Relaxed crystal structures

TlSe (I4/mcm), relaxed in PBE:
{"group": "I4/mcm", "cell": {"a": 8.254, "c": 7.151}, "sites": [["Tl", "4a", 0, 0, 0.25], ["Tl", "4b", 0, 0.5, 0.25], ["Se", "8h", 0.1768, 0.6768, 0]]}

TlGaSe2 (I4/mcm), relaxed in PBE:
{"group": "I4/mcm", "cell": {"a": 8.229, "c": 6.529}, "sites": [["Tl", "4a", 0, 0, 0.25], ["Ga", "4b", 0, 0.5, 0.25], ["Se", "8h", 0.159, 0.659, 0]]}

Tl3Ag5Se4 (Pm), relaxed in PBE:
{"group": "Pm", "cell": {"a": 8.897, "b": 4.721, "c": 7.382, "beta": 90.53}, "sites": [["Ag", "1a", 0.125, 0, 0.71], ["Tl", "1b", 0.4226, 0.5, 0.1776], ["Tl", "1b", -0.0642, 0.5, 0.3721], ["Tl", "1a", 0.4714, 0, 0.83], ["Ag", "1a", 0.057, 0, 0.1056], ["Ag", "1b", 0.2893, 0.5, 0.5987], ["Ag", "1b", 0.7576, 0.5, 0.9048], ["Ag", "1a", 0.6296, 0, 0.4112], ["Se", "1a", 0.251, 0, 0.3703], ["Se", "1b", 0.0743, 0.5, 0.865], ["Se", "1b", 0.598, 0.5, 0.5854], ["Se", "1a", 0.7577, 0, 0.0913]]}

Tl3Ag5Se4 (Pm), no spin, relaxed in PBE:
{"group": "Pm", "cell": {"a": 7.847, "b": 4.556, "c": 9.086, "beta": 91.91}, "sites": [["Tl", "1a", 0, 0, 0], ["Tl", "1a", 0.0556, 0, 0.5368], ["Tl", "1b", 0.5135, 0.5, 0.5414], ["Ag", "1a", 0.3357, 0, 0.2864], ["Ag", "1a", 0.5608, 0, 0.0424], ["Ag", "1a", 0.7099, 0, 0.7505], ["Ag", "1b", 0.31, 0.5, 0.9548], ["Ag", "1b", 0.8484, 0.5, 0.2731], ["Se", "1a", 0.3752, 0, 0.8079], ["Se", "1a", 0.6831, 0, 0.3032], ["Se", "1b", 0.1786, 0.5, 0.2264], ["Se", "1b", 0.8754, 0.5, 0.7169]]}

TlAgSe (P-62m), relaxed in PBE:
{"group": "P-62m", "cell": {"a": 7.226, "c": 4.998}, "sites": [["Tl", "3g", 0.5633, 0, 0.5], ["Ag", "3f", 0.2405, 0, 0], ["Se", "1b", 0, 0, 0.5], ["Se", "2c", "1/3", "2/3", 0]]}

Tl5Ag9Se6 (P312), relaxed in PBE:
{"group": "P312", "cell": {"a": 8.046, "c": 9.051}, "sites": [["Tl", "1a", 0, 0, 0], ["Tl", "1b", 0, 0, 0.5], ["Tl", "1c", "1/3", "2/3", 0], ["Tl", "1d", "1/3", "2/3", 0.5], ["Tl", "1e", "2/3", "1/3", 0], ["Ag", "3k", 0.5497, 0.4503, 0.5], ["Ag", "6l", 0.0121, 0.3281, 0.2294], ["Se", "6l", 0.3425, 0.0092, 0.7505]]}

TlAgSe (P4/nmm), no spin, relaxed in PBE:
{"group": "P4/nmm", "origin": 2, "cell": {"a": 4.408, "c": 8.25}, "sites": [["Ag", "2a", 0.75, 0.25, 0], ["Se", "2c", 0.25, 0.25, 0.2093], ["Tl", "2c", 0.25, 0.25, 0.6642]]}

Tl3Ag5Se4 (Pm), relaxed in PBE:
{"group": "Pm", "cell": {"a": 4.479, "b": 4.517, "c": 15.458, "beta": 98.71}, "sites": [["Se", "1a", 0, 0, 0], ["Tl", "1b", 0.5453, 0.5, 0.0825], ["Ag", "1a", 0.0866, 0, 0.1733], ["Se", "1b", 0.1534, 0.5, 0.2621], ["Ag", "1a", 0.1841, 0, 0.3782], ["Ag", "1b", 0.7082, 0.5, 0.3673], ["Se", "1a", 0.7379, 0, 0.4793], ["Tl", "1b", 0.2764, 0.5, 0.5456], ["Tl", "1a", 0.8546, 0, 0.7185], ["Se", "1b", 0.3852, 0.5, 0.7847], ["Ag", "1a", 0.4445, 0, 0.8923], ["Ag", "1b", 0.9438, 0.5, 0.8953]]}

TlGaSe2 (R-3m), no spin, relaxed in PBE:
{"group": "R-3m", "cell": {"a": 3.883, "c": 23.1}, "sites": [["Tl", "3a", 0, 0, 0], ["Ga", "3b", 0, 0, 0.5], ["Se", "6c", 0, 0, 0.2286]]}

Tl3AsSe3 (R3m), relaxed in PBE:
{"group": "R3m", "cell": {"a": 11.826, "c": 6.524}, "sites": [["Tl", "9b", 0.1752, -0.1752, 0], ["Se", "9b", 0.2259, -0.2259, 0.5524], ["As", "3a", 0, 0, 1.0415]]}

Tl3AsSe3 (R3m), no spin, relaxed in PBE:
{"group": "R3m", "cell": {"a": 10.237, "c": 7.279}, "sites": [["Tl", "9b", 0.1998, -0.1998, 0], ["Se", "9b", 0.2096, -0.2096, 0.5616], ["As", "3a", 0, 0, 0.7517]]}
